Relaxed structures: R-3m B6O(0001) on F-43m InSb(111)A

3 cells of B6O(0001) on 4 of InSb(111)A, with [01-10] along [10-1]; the film is strained by −0.8% and −0.8% in the plane and +0.3% along its normal. The learned potential PET-MAD placed the film on the substrate, for up to three pairs of terminations. DFT then relaxed up to 6 Å on each side of the interface, with the rest of the substrate held and the rest of the film rigid, and the same atoms of each slab alone.

The interface (144 B, 24 In, 24 O and 24 Sb atoms), relaxed in r2SCAN+rVV10:
216
Lattice="9.2313 0 0 -4.6157 7.9946 0 0 0 51.2" pbc="T T F"
Sb 4.703 0.044 6.899
Sb 9.156 0.042 6.903
Sb 6.927 3.902 6.9
In 2.316 0.722 8.191
In 6.93 1.331 8.197
In -0.515 5.628 8.186
In 5.147 5.63 8.193
Sb 2.31 1.347 10.947
Sb 0.013 5.321 10.947
Sb 4.603 5.32 10.948
Sb 6.924 1.331 11.011
In 0 2.665 11.905
In 4.616 2.665 11.905
In -2.308 6.662 11.905
In 2.308 6.662 11.905
Sb 0 2.665 14.731
Sb 4.616 2.665 14.731
Sb -2.308 6.662 14.731
Sb 2.308 6.662 14.731
In 0 0 15.674
In 4.616 0 15.674
In -2.308 3.997 15.674
In 2.308 3.997 15.674
Sb 0 0 18.5
Sb 4.616 0 18.5
Sb -2.308 3.997 18.5
Sb 2.308 3.997 18.5
In 2.308 1.332 19.442
In 6.923 1.332 19.442
In 0 5.33 19.442
In 4.616 5.33 19.442
Sb 2.308 1.332 22.269
Sb 6.923 1.332 22.269
Sb 0 5.33 22.269
Sb 4.616 5.33 22.269
In 2.337 6.657 23.148
In -2.3 6.692 23.18
In 4.594 2.665 23.306
In 0.001 2.606 23.422
In 1.534 4.179 25.538
In 8.743 0.777 25.808
Sb 1.453 7.247 25.818
Sb -2.669 7.238 25.922
Sb 4.112 2.911 26.109
In 6.05 4.742 27.113
Sb -1.38 2.709 27.822
In 2.787 0.878 28.17
Sb 2.71 6.211 28.226
B 4.804 0.82 29.356
B 6.388 1.679 29.368
B 1.724 2.621 29.38
B 0.166 3.471 29.375
B 1.694 4.416 29.397
B -3.025 5.36 29.362
B -2.981 7.125 29.432
B 4.723 6.244 29.476
B 1.724 7.9 29.458
O 4.258 3.52 30.198
O -0.374 6.185 30.199
O -0.357 0.864 30.283
B 5.013 2.247 30.39
B 2.799 3.519 30.444
B 0.347 4.92 30.426
B -1.855 6.192 30.398
B 7.423 0.834 30.503
B 0.395 2.121 30.464
B 4.963 4.797 30.457
B 0.371 7.442 30.459
B -4.256 7.603 30.517
B 4.196 0.858 31.08
B 2.002 2.125 31.108
B 6.609 2.251 31.087
B -0.441 3.518 31.089
B -2.641 4.785 31.051
B 1.975 4.916 31.116
B -2.634 7.587 31.116
B 4.16 6.192 31.166
B 1.977 7.441 31.166
O 2.733 0.86 31.347
O -1.901 3.519 31.309
O 2.699 6.175 31.417
B 5.28 1.751 32.147
B -2.409 6.175 32.149
B 6.805 0.863 32.183
B 0.671 2.638 32.166
B 2.2 3.521 32.166
B 0.656 4.403 32.155
B 5.29 5.293 32.166
B -3.939 7.065 32.197
B 0.656 7.974 32.176
B 7.847 0.86 33.504
B 0.151 1.742 33.498
B 4.764 2.639 33.49
B 3.231 3.527 33.498
B 4.77 4.406 33.5
B 0.149 5.301 33.495
B -1.382 6.182 33.491
B 0.146 7.075 33.503
B -4.463 7.963 33.513
O 2.715 0.857 34.32
O -1.901 3.522 34.32
O 2.715 6.187 34.32
B 1.254 0.854 34.556
B 3.444 2.124 34.552
B -1.169 2.258 34.554
B 5.869 3.519 34.556
B -1.172 4.789 34.552
B 3.447 4.923 34.554
B 1.254 6.184 34.556
B 3.444 7.454 34.552
B -1.169 7.587 34.554
B 7.255 0.859 35.204
B 5.059 2.122 35.209
B 0.447 2.257 35.206
B 2.64 3.524 35.204
B 0.443 4.787 35.209
B 5.063 4.922 35.206
B -1.976 6.189 35.204
B -4.173 7.451 35.209
B 0.447 7.586 35.206
O 5.793 0.858 35.439
O 1.178 3.522 35.439
O -3.438 6.187 35.439
B 0.659 0.857 36.266
B -0.873 1.744 36.264
B 3.743 2.635 36.263
B 5.275 3.522 36.266
B 3.743 4.409 36.264
B -0.873 5.3 36.263
B 0.659 6.187 36.266
B -0.873 7.074 36.264
B 3.743 7.965 36.263
B 1.693 0.858 37.597
B 3.227 1.744 37.596
B -1.389 2.636 37.597
B 6.308 3.523 37.597
B -1.388 4.408 37.596
B 3.226 5.301 37.597
B 1.693 6.188 37.597
B 3.227 7.073 37.596
B -1.389 7.966 37.597
O 5.792 0.857 38.421
O 1.176 3.522 38.421
O -3.439 6.187 38.421
B 4.331 0.854 38.656
B 6.521 2.124 38.653
B 1.908 2.258 38.655
B -0.285 3.519 38.656
B 1.905 4.789 38.653
B -2.708 4.923 38.655
B 4.331 6.184 38.656
B -2.71 7.454 38.653
B 1.908 7.587 38.655
B 1.101 0.859 39.304
B -1.096 2.122 39.309
B 3.524 2.257 39.306
B 5.717 3.524 39.304
B 3.52 4.787 39.309
B -1.092 4.922 39.306
B 1.101 6.189 39.304
B -1.096 7.451 39.309
B 3.524 7.586 39.306
O -0.361 0.858 39.54
O 4.255 3.522 39.54
O -0.361 6.187 39.54
B 3.736 0.857 40.366
B 2.204 1.744 40.365
B 6.82 2.635 40.363
B -0.879 3.522 40.366
B -2.412 4.409 40.365
B 2.204 5.3 40.363
B 3.736 6.187 40.366
B 2.204 7.074 40.365
B -2.412 7.965 40.363
B 4.779 0.859 41.679
B 6.299 1.737 41.678
B 1.684 2.645 41.678
B 0.163 3.524 41.679
B 1.683 4.401 41.678
B -2.932 5.31 41.678
B 4.779 6.189 41.679
B -2.932 7.066 41.678
B 1.684 7.975 41.678
O -0.363 0.858 42.408
O 4.253 3.523 42.408
O -0.363 6.188 42.408
B 7.431 0.859 42.714
B 0.355 2.104 42.711
B 4.974 2.277 42.71
B 2.816 3.524 42.714
B 4.971 4.769 42.711
B 0.358 4.942 42.71
B -1.8 6.189 42.714
B 0.355 7.434 42.711
B -4.258 7.606 42.71
B 4.154 0.859 43.369
B 1.996 2.106 43.374
B 6.612 2.278 43.374
B -0.462 3.524 43.369
B -2.62 4.771 43.374
B 1.997 4.943 43.374
B 4.154 6.189 43.369
B 1.996 7.436 43.374
B -2.619 7.608 43.374
O 2.715 0.859 43.591
O -1.901 3.524 43.591
O 2.715 6.189 43.591
B 5.321 0.043 44.329
B 6.732 0.859 44.332
B 5.32 1.675 44.331
B 0.706 2.708 44.329
B 2.116 3.524 44.332
B 0.704 4.34 44.331
B 5.321 5.373 44.329
B -2.5 6.189 44.332
B -3.911 7.005 44.331

The strained slab of R-3m B6O(0001) alone (144 B and 24 O atoms), relaxed in r2SCAN+rVV10:
168
Lattice="9.2313 0 0 -4.6157 7.9946 0 0 0 28" pbc="T T F"
B 6.26 0.023 6.55
B 4.816 0.855 6.549
B 1.645 2.688 6.55
B 0.201 3.52 6.55
B -2.971 5.353 6.55
B 4.816 6.185 6.55
B 6.258 1.684 6.551
B 1.642 4.349 6.551
B -2.974 7.014 6.551
O -0.375 0.855 7.303
O 4.241 3.52 7.303
O -0.375 6.184 7.303
B 7.406 0.855 7.525
B 0.35 2.111 7.523
B 4.965 2.263 7.525
B 2.79 3.52 7.525
B 4.966 4.776 7.523
B 0.35 4.928 7.525
B -1.826 6.185 7.525
B 0.35 7.441 7.523
B -4.266 7.593 7.525
B 4.149 0.855 8.178
B 1.979 2.108 8.178
B 6.594 2.267 8.179
B -0.467 3.52 8.179
B -2.637 4.773 8.178
B 1.979 4.932 8.179
B 4.149 6.185 8.179
B 1.979 7.438 8.178
B -2.637 7.597 8.178
O 2.702 0.855 8.455
O -1.914 3.52 8.455
O 2.702 6.185 8.455
B 6.798 0.855 9.235
B 5.27 1.737 9.235
B 0.655 2.638 9.234
B 2.182 3.52 9.235
B 0.654 4.402 9.235
B 5.271 5.303 9.234
B -2.433 6.186 9.235
B -3.962 7.067 9.235
B 0.655 7.968 9.234
B 7.835 0.857 10.567
B 0.138 1.741 10.568
B 4.752 2.635 10.568
B 3.219 3.522 10.567
B 4.753 4.406 10.568
B 0.136 5.3 10.568
B -1.397 6.187 10.567
B 0.138 7.071 10.568
B -4.479 7.965 10.568
O 2.702 0.856 11.389
O -1.914 3.521 11.389
O 2.702 6.186 11.389
B 1.241 0.853 11.624
B 3.431 2.123 11.621
B -1.182 2.256 11.623
B 5.856 3.518 11.624
B -1.185 4.788 11.621
B 3.434 4.921 11.623
B 1.241 6.183 11.624
B 3.431 7.453 11.621
B -1.182 7.586 11.623
B 7.242 0.858 12.273
B 5.046 2.12 12.277
B 0.434 2.255 12.274
B 2.627 3.523 12.273
B 0.43 4.785 12.277
B 5.05 4.92 12.274
B -1.989 6.188 12.273
B -4.186 7.45 12.277
B 0.434 7.585 12.274
O 5.78 0.856 12.508
O 1.165 3.521 12.508
O -3.451 6.186 12.508
B 0.646 0.856 13.334
B -0.886 1.743 13.333
B 3.73 2.634 13.332
B 5.262 3.521 13.334
B 3.73 4.407 13.333
B -0.886 5.299 13.332
B 0.646 6.186 13.334
B -0.886 7.072 13.333
B 3.73 7.964 13.332
B 1.68 0.857 14.665
B 3.214 1.742 14.665
B -1.402 2.635 14.666
B 6.295 3.522 14.665
B -1.401 4.407 14.665
B 3.213 5.3 14.666
B 1.68 6.187 14.665
B 3.214 7.072 14.665
B -1.402 7.964 14.666
O 5.779 0.856 15.489
O 1.163 3.521 15.489
O -3.452 6.186 15.489
B 4.318 0.853 15.725
B 6.508 2.123 15.722
B 1.895 2.256 15.723
B -0.298 3.518 15.725
B 1.893 4.788 15.722
B -2.72 4.921 15.723
B 4.318 6.183 15.725
B -2.723 7.453 15.722
B 1.895 7.586 15.723
B 1.088 0.858 16.373
B -1.109 2.12 16.378
B 3.511 2.255 16.375
B 5.704 3.523 16.373
B 3.507 4.785 16.378
B -1.105 4.92 16.375
B 1.088 6.188 16.373
B -1.109 7.45 16.378
B 3.511 7.585 16.375
O -0.374 0.856 16.608
O 4.242 3.521 16.608
O -0.374 6.186 16.608
B 3.723 0.856 17.435
B 2.191 1.743 17.433
B 6.807 2.634 17.432
B -0.892 3.521 17.435
B -2.425 4.407 17.433
B 2.191 5.299 17.432
B 3.723 6.186 17.435
B 2.191 7.072 17.433
B -2.424 7.964 17.432
B 4.766 0.858 18.747
B 6.286 1.735 18.747
B 1.671 2.644 18.747
B 0.15 3.523 18.747
B 1.67 4.4 18.747
B -2.945 5.309 18.747
B 4.766 6.188 18.747
B -2.945 7.065 18.747
B 1.671 7.974 18.747
O -0.376 0.857 19.476
O 4.24 3.521 19.476
O -0.376 6.186 19.476
B 7.419 0.858 19.782
B 0.342 2.103 19.78
B 4.961 2.275 19.778
B 2.803 3.523 19.782
B 4.958 4.768 19.78
B 0.345 4.94 19.778
B -1.813 6.188 19.782
B 0.342 7.433 19.78
B -4.271 7.605 19.778
B 4.141 0.858 20.438
B 1.983 2.105 20.443
B 6.599 2.277 20.443
B -0.475 3.522 20.438
B -2.633 4.769 20.443
B 1.984 4.942 20.443
B 4.141 6.187 20.438
B 1.983 7.434 20.443
B -2.632 7.607 20.443
O 2.702 0.858 20.66
O -1.914 3.523 20.66
O 2.702 6.188 20.66
B 5.309 0.042 21.398
B 6.719 0.858 21.401
B 5.307 1.674 21.399
B 0.693 2.707 21.398
B 2.103 3.523 21.401
B 0.691 4.339 21.399
B 5.308 5.371 21.398
B -2.513 6.187 21.401
B -3.924 7.004 21.399

The interface (144 B, 24 In, 24 O and 24 Sb atoms), relaxed in r2SCAN+rVV10:
216
Lattice="9.2313 0 0 -4.6157 7.9946 0 0 0 53.76" pbc="T T F"
In 9.188 0.015 7.427
Sb -2.288 3.994 9.96
Sb 2.289 3.996 9.966
Sb 0.003 7.962 9.962
Sb 4.62 7.984 10.365
In 2.422 1.385 11.023
In 6.815 1.385 11.022
In 4.617 5.19 11.02
In -0.002 5.319 11.008
Sb 2.308 1.332 13.876
Sb 6.923 1.332 13.876
Sb 0 5.33 13.876
Sb 4.616 5.33 13.876
In 0 2.665 14.818
In 4.616 2.665 14.818
In -2.308 6.662 14.818
In 2.308 6.662 14.818
Sb 0 2.665 17.644
Sb 4.616 2.665 17.644
Sb -2.308 6.662 17.644
Sb 2.308 6.662 17.644
In 0 0 18.586
In 4.616 0 18.586
In -2.308 3.997 18.586
In 2.308 3.997 18.586
Sb 0 0 21.413
Sb 4.616 0 21.413
Sb -2.308 3.997 21.413
Sb 2.308 3.997 21.413
In 2.308 1.332 22.355
In 6.923 1.332 22.355
In 0 5.33 22.355
In 4.616 5.33 22.355
Sb 4.743 5.222 25.148
Sb 6.798 1.299 25.158
Sb 2.298 1.445 25.224
Sb 0.046 5.359 25.243
In -0.126 2.653 26.041
In 2.463 6.627 26.015
In -2.294 6.754 26.045
In 4.607 2.652 26.416
Sb -1.216 2.556 28.631
Sb 3.198 6.092 28.685
Sb -3.4 7.099 28.942
In 3.885 3.207 29.097
Sb 1.23 2.859 29.941
In -2.142 4.871 29.966
In 6.768 0.299 30.244
B -3.629 7.473 31.313
B 4.228 2.894 31.381
B 1.022 4.632 31.442
B -0.478 5.537 31.426
B 1.043 6.423 31.412
B 8.7 0.294 31.511
B 0.983 1.208 31.483
B 5.715 1.98 31.479
B 5.746 3.76 31.463
O 3.622 0.234 32.204
O 3.634 5.562 32.211
O -0.994 2.901 32.345
B 2.162 0.257 32.418
B 4.381 4.296 32.447
B 2.171 5.543 32.448
B 4.354 6.84 32.442
B 4.361 1.492 32.458
B 6.785 2.881 32.545
B -0.267 4.166 32.529
B -0.268 6.951 32.451
B -0.282 1.643 32.581
B 3.545 2.898 33.087
B 1.361 4.157 33.147
B 5.977 4.292 33.148
B -1.07 5.569 33.136
B -3.251 6.82 33.058
B 1.353 6.948 33.117
B 8.164 0.222 33.183
B 5.969 1.48 33.171
B 1.355 1.641 33.165
O 6.696 0.212 33.423
O 2.095 2.899 33.389
O -2.53 5.571 33.361
B 1.583 0.215 34.163
B 0.049 1.095 34.232
B 4.636 2.009 34.184
B 6.171 2.892 34.217
B 4.643 3.78 34.179
B 0.041 4.687 34.207
B 1.576 5.561 34.183
B 0.036 6.449 34.187
B 4.67 7.319 34.18
B 2.608 0.219 35.512
B 4.132 1.114 35.523
B -0.474 1.999 35.542
B 7.217 2.89 35.534
B -0.477 3.776 35.529
B 4.133 4.667 35.521
B 2.606 5.559 35.52
B 4.149 6.433 35.521
B -0.473 7.337 35.525
O 6.703 0.225 36.346
O 2.087 2.889 36.346
O -2.528 5.554 36.346
B 5.242 0.222 36.582
B 7.432 1.492 36.578
B 2.819 1.625 36.58
B 0.626 2.887 36.582
B 2.817 4.157 36.578
B -1.796 4.29 36.58
B 5.242 5.552 36.582
B -1.799 6.821 36.578
B 2.819 6.955 36.58
B 2.012 0.227 37.23
B -0.184 1.489 37.235
B 4.435 1.624 37.232
B 6.628 2.892 37.23
B 4.431 4.154 37.235
B -0.18 4.289 37.232
B 2.012 5.556 37.23
B -0.184 6.819 37.235
B 4.435 6.954 37.232
O 0.55 0.225 37.465
O 5.166 2.89 37.465
O 0.55 5.555 37.465
B 4.648 0.225 38.292
B 3.115 1.111 38.29
B 7.731 2.003 38.289
B 0.032 2.889 38.292
B -1.5 3.776 38.29
B 3.115 4.668 38.289
B 4.648 5.554 38.292
B 3.115 6.441 38.29
B -1.5 7.333 38.289
B 5.681 0.226 39.623
B 7.216 1.111 39.622
B 2.599 2.003 39.623
B 1.065 2.891 39.623
B 2.6 3.776 39.622
B -2.017 4.668 39.623
B 5.681 5.556 39.623
B -2.016 6.441 39.622
B 2.599 7.333 39.623
O 0.549 0.225 40.446
O 5.165 2.889 40.446
O 0.549 5.554 40.446
B 8.319 0.222 40.682
B 1.278 1.492 40.679
B 5.896 1.625 40.681
B 3.703 2.887 40.682
B 5.894 4.157 40.679
B 1.281 4.29 40.681
B -0.912 5.552 40.682
B 1.278 6.821 40.679
B -3.335 6.955 40.681
B 5.089 0.227 41.33
B 2.893 1.489 41.335
B 7.512 1.624 41.332
B 0.474 2.892 41.33
B -1.723 4.154 41.335
B 2.897 4.289 41.332
B 5.089 5.556 41.33
B 2.893 6.819 41.335
B -1.719 6.954 41.332
O 3.628 0.225 41.566
O -0.988 2.89 41.566
O 3.628 5.555 41.566
B 7.725 0.225 42.392
B 6.192 1.111 42.391
B 1.577 2.003 42.389
B 3.109 2.889 42.392
B 1.577 3.776 42.391
B 6.193 4.668 42.389
B -1.507 5.554 42.392
B -3.039 6.441 42.391
B 1.577 7.333 42.389
B 8.767 0.227 43.705
B 1.056 1.104 43.704
B 5.672 2.013 43.705
B 4.152 2.892 43.705
B 5.672 3.769 43.704
B 1.056 4.678 43.705
B -0.464 5.556 43.705
B 1.056 6.434 43.704
B -3.559 7.342 43.705
O 3.625 0.226 44.434
O -0.99 2.89 44.434
O 3.625 5.555 44.434
B 2.188 0.227 44.74
B 4.343 1.472 44.737
B -0.269 1.644 44.736
B 6.804 2.892 44.74
B -0.272 4.137 44.737
B 4.346 4.309 44.736
B 2.188 5.556 44.74
B 4.343 6.802 44.737
B -0.269 6.974 44.736
B 8.142 0.226 45.395
B 5.984 1.474 45.4
B 1.369 1.646 45.4
B 3.527 2.891 45.395
B 1.368 4.138 45.4
B 5.985 4.311 45.4
B -1.089 5.556 45.395
B -3.247 6.803 45.4
B 1.369 6.976 45.4
O 6.703 0.227 45.617
O 2.087 2.892 45.617
O -2.528 5.556 45.617
B 1.489 0.227 46.358
B 0.077 1.043 46.356
B 4.694 2.075 46.355
B 6.104 2.891 46.358
B 4.693 3.708 46.356
B 0.079 4.74 46.355
B 1.489 5.556 46.358
B 0.077 6.373 46.356
B 4.694 7.405 46.355
